Relaxed structures from a DFT study of SiH3 adsorbed on Ir(111), with a quarter layer of O in fcc hollows (2×2)

They can include metastable forms and reference structures, such as a clean host or a free molecule. Learned potentials proposed many of the starting structures, and made any amorphous part.

A slab (H3Ir64O4Si), relaxed in r2SCAN+rVV10 with the first 32 atoms held:
72
Lattice="10.8437 0 0 -5.4218 9.3909 0 0 0 25" pbc="T T F"
Ir 0 1.565 5
Ir 2.711 1.565 5
Ir 5.422 1.565 5
Ir 8.133 1.565 5
Ir -1.355 3.913 5
Ir 1.355 3.913 5
Ir 4.066 3.913 5
Ir 6.777 3.913 5
Ir -2.711 6.261 5
Ir 0 6.261 5
Ir 2.711 6.261 5
Ir 5.422 6.261 5
Ir -4.066 8.608 5
Ir -1.355 8.608 5
Ir 1.355 8.608 5
Ir 4.066 8.608 5
Ir 1.355 0.783 7.213
Ir 4.066 0.783 7.213
Ir 6.777 0.783 7.213
Ir 9.488 0.783 7.213
Ir 0 3.13 7.213
Ir 2.711 3.13 7.213
Ir 5.422 3.13 7.213
Ir 8.133 3.13 7.213
Ir -1.355 5.478 7.213
Ir 1.355 5.478 7.213
Ir 4.066 5.478 7.213
Ir 6.777 5.478 7.213
Ir -2.711 7.826 7.213
Ir 0 7.826 7.213
Ir 2.711 7.826 7.213
Ir 5.422 7.826 7.213
Ir -1.352 2.346 9.386
Ir 4.073 2.347 9.387
Ir 6.783 2.344 9.404
Ir 1.36 2.358 9.43
Ir -2.707 4.692 9.381
Ir -0.003 4.689 9.379
Ir 2.72 4.69 9.374
Ir 5.426 4.691 9.387
Ir -4.061 7.043 9.385
Ir -1.34 7.034 9.429
Ir 1.359 7.049 9.378
Ir 4.06 7.034 9.43
Ir -5.415 9.387 9.378
Ir -2.709 9.386 9.385
Ir 0.005 9.39 9.381
Ir 2.714 9.389 9.386
Ir 0.043 1.58 11.637
Ir 2.665 1.584 11.645
Ir 5.474 1.595 11.637
Ir 8.078 1.597 11.64
Ir -1.343 3.918 11.559
Ir 1.354 3.856 11.575
Ir 4.053 3.921 11.557
Ir 6.777 3.853 11.637
Ir -2.671 6.289 11.636
Ir -0.045 6.287 11.573
Ir 2.76 6.291 11.575
Ir 5.383 6.291 11.644
Ir -4.067 8.609 11.563
Ir -1.36 8.56 11.636
Ir 1.357 8.595 11.559
Ir 4.075 8.564 11.637
O 4.072 0.784 12.86
O 9.483 0.786 12.864
O 6.779 5.473 12.86
O 1.356 5.478 13.059
Si 1.342 5.492 14.732
H 0.112 4.796 15.169
H 2.559 4.786 15.192
H 1.344 6.908 15.161

A slab (H3Ir64O4Si), relaxed in r2SCAN+rVV10 with the first 32 atoms held:
72
Lattice="10.8437 0 0 -5.4218 9.3909 0 0 0 25" pbc="T T F"
Ir 0 1.565 5
Ir 2.711 1.565 5
Ir 5.422 1.565 5
Ir 8.133 1.565 5
Ir -1.355 3.913 5
Ir 1.355 3.913 5
Ir 4.066 3.913 5
Ir 6.777 3.913 5
Ir -2.711 6.261 5
Ir 0 6.261 5
Ir 2.711 6.261 5
Ir 5.422 6.261 5
Ir -4.066 8.608 5
Ir -1.355 8.608 5
Ir 1.355 8.608 5
Ir 4.066 8.608 5
Ir 1.355 0.783 7.213
Ir 4.066 0.783 7.213
Ir 6.777 0.783 7.213
Ir 9.488 0.783 7.213
Ir 0 3.13 7.213
Ir 2.711 3.13 7.213
Ir 5.422 3.13 7.213
Ir 8.133 3.13 7.213
Ir -1.355 5.478 7.213
Ir 1.355 5.478 7.213
Ir 4.066 5.478 7.213
Ir 6.777 5.478 7.213
Ir -2.711 7.826 7.213
Ir 0 7.826 7.213
Ir 2.711 7.826 7.213
Ir 5.422 7.826 7.213
Ir -1.354 2.349 9.385
Ir 1.363 2.342 9.406
Ir 6.786 2.342 9.403
Ir 4.078 2.353 9.387
Ir -2.702 4.694 9.378
Ir 0.013 4.698 9.382
Ir 2.718 4.71 9.396
Ir 5.422 4.696 9.377
Ir -4.066 7.041 9.382
Ir 1.36 7.042 9.413
Ir 4.064 7.048 9.425
Ir -1.351 7.056 9.409
Ir -2.697 9.384 9.38
Ir 0.017 9.376 9.395
Ir 2.708 9.371 9.399
Ir 5.424 9.384 9.376
Ir 1.351 3.874 11.549
Ir 0.051 1.58 11.63
Ir 2.671 1.586 11.629
Ir 5.464 1.622 11.627
Ir 8.106 1.617 11.632
Ir -1.322 3.924 11.555
Ir 4.049 3.912 11.554
Ir 6.784 3.873 11.624
Ir -0.061 6.214 11.605
Ir -2.686 6.28 11.624
Ir 5.434 6.29 11.618
Ir -4.059 8.612 11.563
Ir -1.392 8.581 11.622
Ir 4.118 8.607 11.609
Ir 2.784 6.216 11.743
Ir 1.366 8.669 11.716
O 4.066 0.81 12.873
O 9.501 0.823 12.887
O 6.796 5.46 12.891
H 3.228 5.987 13.257
Si 1.228 6.997 13.303
H 1.376 9.088 13.264
O 1.244 7.049 14.917
H 0.753 6.383 15.405

A slab (H3Ir64O4Si), relaxed in rev-vdW-DF2 with the first 32 atoms held:
72
Lattice="10.9141 0 0 -5.4571 9.4519 0 0 0 25.1625" pbc="T T F"
Ir 0 1.575 5.032
Ir 2.729 1.575 5.032
Ir 5.457 1.575 5.032
Ir 8.186 1.575 5.032
Ir -1.364 3.938 5.032
Ir 1.364 3.938 5.032
Ir 4.092 3.938 5.032
Ir 6.821 3.938 5.032
Ir -2.729 6.302 5.032
Ir 0 6.302 5.032
Ir 2.729 6.302 5.032
Ir 5.457 6.302 5.032
Ir -4.092 8.664 5.032
Ir -1.364 8.664 5.032
Ir 1.364 8.664 5.032
Ir 4.092 8.664 5.032
Ir 1.364 0.788 7.26
Ir 4.092 0.788 7.26
Ir 6.821 0.788 7.26
Ir 9.55 0.788 7.26
Ir 0 3.15 7.26
Ir 2.729 3.15 7.26
Ir 5.457 3.15 7.26
Ir 8.186 3.15 7.26
Ir -1.364 5.514 7.26
Ir 1.364 5.514 7.26
Ir 4.092 5.514 7.26
Ir 6.821 5.514 7.26
Ir -2.729 7.877 7.26
Ir 0 7.877 7.26
Ir 2.729 7.877 7.26
Ir 5.457 7.877 7.26
Ir -1.364 2.362 9.446
Ir 4.099 2.361 9.448
Ir -2.722 4.722 9.44
Ir 0.001 4.727 9.446
Ir 2.733 4.727 9.443
Ir 5.457 4.724 9.444
Ir -4.091 7.09 9.444
Ir -2.724 9.447 9.447
Ir 0.009 9.447 9.45
Ir 5.459 9.447 9.444
Ir 1.367 2.361 9.463
Ir 6.824 2.357 9.463
Ir -1.358 7.09 9.463
Ir 1.367 7.096 9.454
Ir 4.09 7.09 9.462
Ir 2.724 9.447 9.454
Ir -1.363 3.938 11.635
Ir 4.094 3.938 11.633
Ir -4.092 8.663 11.633
Ir 0.057 1.608 11.708
Ir 2.667 1.611 11.709
Ir 5.508 1.613 11.701
Ir 8.134 1.612 11.699
Ir 1.364 3.873 11.708
Ir 6.822 3.881 11.703
Ir -2.679 6.33 11.703
Ir -0.057 6.328 11.699
Ir 2.781 6.327 11.699
Ir 5.403 6.333 11.706
Ir -1.371 8.601 11.701
Ir 4.097 8.606 11.699
Ir 1.366 8.664 11.735
O 4.082 0.794 12.922
O 9.558 0.795 12.926
O 1.363 5.503 12.926
O 6.821 5.514 12.927
Si 1.353 8.671 14.148
H 6.784 0.62 14.675
H 0.151 7.952 14.675
H 2.575 7.993 14.681

A slab (H3Ir64O4Si), relaxed in vdW-DF2 with the first 32 atoms held:
72
Lattice="11.2731 0 0 -5.6365 9.7628 0 0 0 25.99" pbc="T T F"
Ir 0 1.627 5.198
Ir 2.818 1.627 5.198
Ir 5.637 1.627 5.198
Ir 8.455 1.627 5.198
Ir -1.409 4.068 5.198
Ir 1.409 4.068 5.198
Ir 4.227 4.068 5.198
Ir 7.045 4.068 5.198
Ir -2.818 6.509 5.198
Ir 0 6.509 5.198
Ir 2.818 6.509 5.198
Ir 5.637 6.509 5.198
Ir -4.227 8.949 5.198
Ir -1.409 8.949 5.198
Ir 1.409 8.949 5.198
Ir 4.227 8.949 5.198
Ir 1.409 0.814 7.499
Ir 4.227 0.814 7.499
Ir 7.045 0.814 7.499
Ir 9.864 0.814 7.499
Ir 0 3.254 7.499
Ir 2.818 3.254 7.499
Ir 5.637 3.254 7.499
Ir 8.455 3.254 7.499
Ir -1.409 5.695 7.499
Ir 1.409 5.695 7.499
Ir 4.227 5.695 7.499
Ir 7.045 5.695 7.499
Ir -2.818 8.136 7.499
Ir 0 8.136 7.499
Ir 2.818 8.136 7.499
Ir 5.637 8.136 7.499
Ir 4.233 2.438 9.749
Ir 9.862 2.439 9.747
Ir -2.81 4.877 9.738
Ir 0.001 4.884 9.747
Ir 2.824 4.883 9.743
Ir 5.635 4.88 9.744
Ir -4.227 7.324 9.744
Ir -5.634 9.757 9.743
Ir -2.813 9.759 9.749
Ir 1.409 2.441 9.768
Ir 7.045 2.433 9.764
Ir -1.403 7.325 9.764
Ir 1.41 7.332 9.758
Ir 4.219 7.328 9.764
Ir 0.013 9.755 9.751
Ir 2.811 9.757 9.758
Ir -1.406 4.067 12.005
Ir 4.231 4.065 12.001
Ir -4.226 8.947 12.001
Ir 0.098 1.683 12.111
Ir 2.712 1.689 12.111
Ir 5.731 1.685 12.104
Ir 8.36 1.689 12.095
Ir 1.409 3.956 12.111
Ir 7.048 3.966 12.106
Ir -2.729 6.558 12.106
Ir -0.101 6.563 12.099
Ir 2.911 6.556 12.098
Ir 5.538 6.564 12.11
Ir -1.417 8.84 12.1
Ir 4.228 8.842 12.102
Ir 1.411 8.947 12.179
O 4.215 0.822 13.234
O 9.873 0.821 13.238
O 1.405 5.684 13.239
O 7.043 5.697 13.246
Si 1.39 8.954 14.638
H 7.36 0.54 15.161
H 2.388 7.988 15.163
H 0.053 8.572 15.157

A slab (H3Ir64O4Si), relaxed in RPBE with the first 32 atoms held:
72
Lattice="10.9911 0 0 -5.4956 9.5186 0 0 0 25.34" pbc="T T F"
Ir 0 1.586 5.068
Ir 2.748 1.586 5.068
Ir 5.496 1.586 5.068
Ir 8.244 1.586 5.068
Ir -1.373 3.966 5.068
Ir 1.373 3.966 5.068
Ir 4.121 3.966 5.068
Ir 6.869 3.966 5.068
Ir -2.748 6.346 5.068
Ir 0 6.346 5.068
Ir 2.748 6.346 5.068
Ir 5.496 6.346 5.068
Ir -4.121 8.725 5.068
Ir -1.373 8.725 5.068
Ir 1.373 8.725 5.068
Ir 4.121 8.725 5.068
Ir 1.373 0.794 7.311
Ir 4.121 0.794 7.311
Ir 6.869 0.794 7.311
Ir 9.617 0.794 7.311
Ir 0 3.173 7.311
Ir 2.748 3.173 7.311
Ir 5.496 3.173 7.311
Ir 8.244 3.173 7.311
Ir -1.373 5.553 7.311
Ir 1.373 5.553 7.311
Ir 4.121 5.553 7.311
Ir 6.869 5.553 7.311
Ir -2.748 7.932 7.311
Ir 0 7.932 7.311
Ir 2.748 7.932 7.311
Ir 5.496 7.932 7.311
Ir 1.377 2.378 9.526
Ir 4.129 2.378 9.511
Ir 6.873 2.373 9.528
Ir 9.617 2.378 9.509
Ir -2.741 4.755 9.502
Ir 0.001 4.76 9.509
Ir 2.753 4.761 9.506
Ir 5.495 4.757 9.506
Ir -4.12 7.141 9.506
Ir -1.366 7.14 9.528
Ir 1.377 7.148 9.519
Ir 4.119 7.141 9.528
Ir -2.742 9.513 9.511
Ir 0.011 9.512 9.515
Ir 2.741 9.512 9.52
Ir 5.497 9.513 9.507
Ir -1.373 3.966 11.71
Ir 4.123 3.966 11.708
Ir -4.12 8.724 11.708
Ir 0.06 1.621 11.788
Ir 2.683 1.624 11.789
Ir 5.549 1.625 11.783
Ir 8.191 1.624 11.782
Ir 1.374 3.897 11.788
Ir 6.87 3.909 11.784
Ir -2.698 6.374 11.784
Ir -0.059 6.373 11.78
Ir 2.802 6.372 11.781
Ir 5.441 6.378 11.788
Ir -1.381 8.661 11.784
Ir 1.375 8.725 11.843
Ir 4.126 8.665 11.78
O 4.105 0.805 13.011
O 9.633 0.804 13.014
O 1.37 5.534 13.014
O 6.869 5.553 13.021
Si 1.367 8.728 14.279
H 6.91 0.604 14.826
H 2.549 7.99 14.828
H 0.135 8.073 14.826

A slab (H3Ir64O4Si), relaxed in rev-vdW-DF2 with the first 32 atoms held:
72
Lattice="10.9141 0 0 -5.4571 9.4519 0 0 0 25.1625" pbc="T T F"
Ir 0 1.575 5.032
Ir 2.729 1.575 5.032
Ir 5.457 1.575 5.032
Ir 8.186 1.575 5.032
Ir -1.364 3.938 5.032
Ir 1.364 3.938 5.032
Ir 4.092 3.938 5.032
Ir 6.821 3.938 5.032
Ir -2.729 6.302 5.032
Ir 0 6.302 5.032
Ir 2.729 6.302 5.032
Ir 5.457 6.302 5.032
Ir -4.092 8.664 5.032
Ir -1.364 8.664 5.032
Ir 1.364 8.664 5.032
Ir 4.092 8.664 5.032
Ir 1.364 0.788 7.26
Ir 4.092 0.788 7.26
Ir 6.821 0.788 7.26
Ir 9.55 0.788 7.26
Ir 0 3.15 7.26
Ir 2.729 3.15 7.26
Ir 5.457 3.15 7.26
Ir 8.186 3.15 7.26
Ir -1.364 5.514 7.26
Ir 1.364 5.514 7.26
Ir 4.092 5.514 7.26
Ir 6.821 5.514 7.26
Ir -2.729 7.877 7.26
Ir 0 7.877 7.26
Ir 2.729 7.877 7.26
Ir 5.457 7.877 7.26
Ir -1.363 2.364 9.446
Ir 4.104 2.368 9.448
Ir -2.721 4.724 9.439
Ir 0.013 4.729 9.443
Ir 5.458 4.727 9.439
Ir 6.821 7.087 9.444
Ir -2.716 9.446 9.441
Ir 5.457 9.446 9.438
Ir 1.371 2.356 9.469
Ir 6.829 2.357 9.469
Ir 2.733 4.742 9.457
Ir -1.361 7.103 9.474
Ir 1.369 7.088 9.475
Ir 4.09 7.093 9.491
Ir 0.017 9.438 9.457
Ir 2.724 9.432 9.461
Ir -1.331 3.95 11.63
Ir 1.359 3.902 11.626
Ir 4.075 3.935 11.628
Ir -4.087 8.668 11.637
Ir 0.049 1.591 11.704
Ir 2.692 1.595 11.702
Ir 5.493 1.632 11.699
Ir 8.164 1.628 11.704
Ir 6.827 3.901 11.697
Ir -2.706 6.321 11.696
Ir -0.064 6.254 11.679
Ir 5.472 6.329 11.691
Ir -1.401 8.64 11.695
Ir 4.142 8.666 11.683
Ir 2.805 6.254 11.812
Ir 1.374 8.73 11.787
O 4.092 0.815 12.964
O 9.564 0.829 12.977
O 6.842 5.494 12.98
H 3.298 5.994 13.32
H 1.378 9.197 13.333
Si 1.241 7.045 13.384
O 1.271 7.122 15.011
H 0.819 6.429 15.519

A slab (H3Ir64O4Si), relaxed in vdW-DF2 with the first 32 atoms held:
72
Lattice="11.2731 0 0 -5.6365 9.7628 0 0 0 25.99" pbc="T T F"
Ir 0 1.627 5.198
Ir 2.818 1.627 5.198
Ir 5.637 1.627 5.198
Ir 8.455 1.627 5.198
Ir -1.409 4.068 5.198
Ir 1.409 4.068 5.198
Ir 4.227 4.068 5.198
Ir 7.045 4.068 5.198
Ir -2.818 6.509 5.198
Ir 0 6.509 5.198
Ir 2.818 6.509 5.198
Ir 5.637 6.509 5.198
Ir -4.227 8.949 5.198
Ir -1.409 8.949 5.198
Ir 1.409 8.949 5.198
Ir 4.227 8.949 5.198
Ir 1.409 0.814 7.499
Ir 4.227 0.814 7.499
Ir 7.045 0.814 7.499
Ir 9.864 0.814 7.499
Ir 0 3.254 7.499
Ir 2.818 3.254 7.499
Ir 5.637 3.254 7.499
Ir 8.455 3.254 7.499
Ir -1.409 5.695 7.499
Ir 1.409 5.695 7.499
Ir 4.227 5.695 7.499
Ir 7.045 5.695 7.499
Ir -2.818 8.136 7.499
Ir 0 8.136 7.499
Ir 2.818 8.136 7.499
Ir 5.637 8.136 7.499
Ir 9.863 2.44 9.746
Ir -2.809 4.88 9.737
Ir 0.016 4.89 9.742
Ir 5.636 4.884 9.738
Ir 7.041 7.32 9.745
Ir -2.801 9.757 9.745
Ir 5.634 9.752 9.741
Ir 1.413 2.43 9.773
Ir 4.24 2.444 9.751
Ir 7.052 2.436 9.772
Ir 2.828 4.904 9.759
Ir -1.406 7.339 9.771
Ir 1.415 7.324 9.781
Ir 4.214 7.328 9.797
Ir 0.022 9.744 9.765
Ir 2.814 9.739 9.77
Ir 1.401 4.032 12
Ir -1.368 4.082 12.001
Ir 4.207 4.065 11.994
Ir -4.215 8.957 12.009
Ir 0.093 1.673 12.112
Ir 2.725 1.687 12.107
Ir 5.726 1.721 12.11
Ir 8.388 1.72 12.112
Ir 7.053 4.005 12.104
Ir -0.077 6.454 12.075
Ir -2.755 6.551 12.106
Ir 5.615 6.58 12.096
Ir -1.452 8.867 12.096
Ir 4.287 8.904 12.085
Ir 1.424 9.026 12.222
Ir 2.907 6.449 12.273
O 4.226 0.849 13.259
O 9.871 0.868 13.297
O 7.061 5.682 13.317
H 3.373 6.142 13.784
Si 1.258 7.271 13.79
H 1.442 9.505 13.767
O 1.242 7.356 15.431
H 0.863 6.623 15.939

A slab (H3Ir64O4Si), relaxed in RPBE with the first 32 atoms held:
72
Lattice="10.9911 0 0 -5.4956 9.5186 0 0 0 25.34" pbc="T T F"
Ir 0 1.586 5.068
Ir 2.748 1.586 5.068
Ir 5.496 1.586 5.068
Ir 8.244 1.586 5.068
Ir -1.373 3.966 5.068
Ir 1.373 3.966 5.068
Ir 4.121 3.966 5.068
Ir 6.869 3.966 5.068
Ir -2.748 6.346 5.068
Ir 0 6.346 5.068
Ir 2.748 6.346 5.068
Ir 5.496 6.346 5.068
Ir -4.121 8.725 5.068
Ir -1.373 8.725 5.068
Ir 1.373 8.725 5.068
Ir 4.121 8.725 5.068
Ir 1.373 0.794 7.311
Ir 4.121 0.794 7.311
Ir 6.869 0.794 7.311
Ir 9.617 0.794 7.311
Ir 0 3.173 7.311
Ir 2.748 3.173 7.311
Ir 5.496 3.173 7.311
Ir 8.244 3.173 7.311
Ir -1.373 5.553 7.311
Ir 1.373 5.553 7.311
Ir 4.121 5.553 7.311
Ir 6.869 5.553 7.311
Ir -2.748 7.932 7.311
Ir 0 7.932 7.311
Ir 2.748 7.932 7.311
Ir 5.496 7.932 7.311
Ir -1.373 2.381 9.509
Ir 1.381 2.372 9.534
Ir 4.133 2.385 9.511
Ir 6.878 2.373 9.536
Ir -2.74 4.758 9.502
Ir 0.014 4.764 9.508
Ir 2.753 4.777 9.521
Ir 5.496 4.76 9.502
Ir 1.378 7.138 9.536
Ir 6.869 7.137 9.508
Ir -1.37 7.154 9.54
Ir -2.735 9.512 9.504
Ir 0.018 9.504 9.521
Ir 2.743 9.498 9.526
Ir 5.495 9.512 9.501
Ir 4.119 7.144 9.559
Ir 1.369 3.927 11.704
Ir -1.339 3.979 11.705
Ir 4.103 3.964 11.704
Ir -4.116 8.729 11.712
Ir 0.05 1.601 11.784
Ir 2.711 1.606 11.782
Ir 5.531 1.643 11.781
Ir 8.223 1.638 11.786
Ir 6.876 3.929 11.778
Ir -0.066 6.298 11.764
Ir -2.726 6.364 11.777
Ir 5.513 6.372 11.772
Ir -1.414 8.704 11.775
Ir 4.175 8.731 11.762
Ir 2.827 6.298 11.908
Ir 1.385 8.789 11.877
O 4.116 0.824 13.058
O 9.636 0.84 13.072
O 6.891 5.532 13.075
H 3.281 6.057 13.428
H 1.395 9.221 13.43
Si 1.248 7.089 13.476
O 1.271 7.145 15.12
H 0.724 6.491 15.582
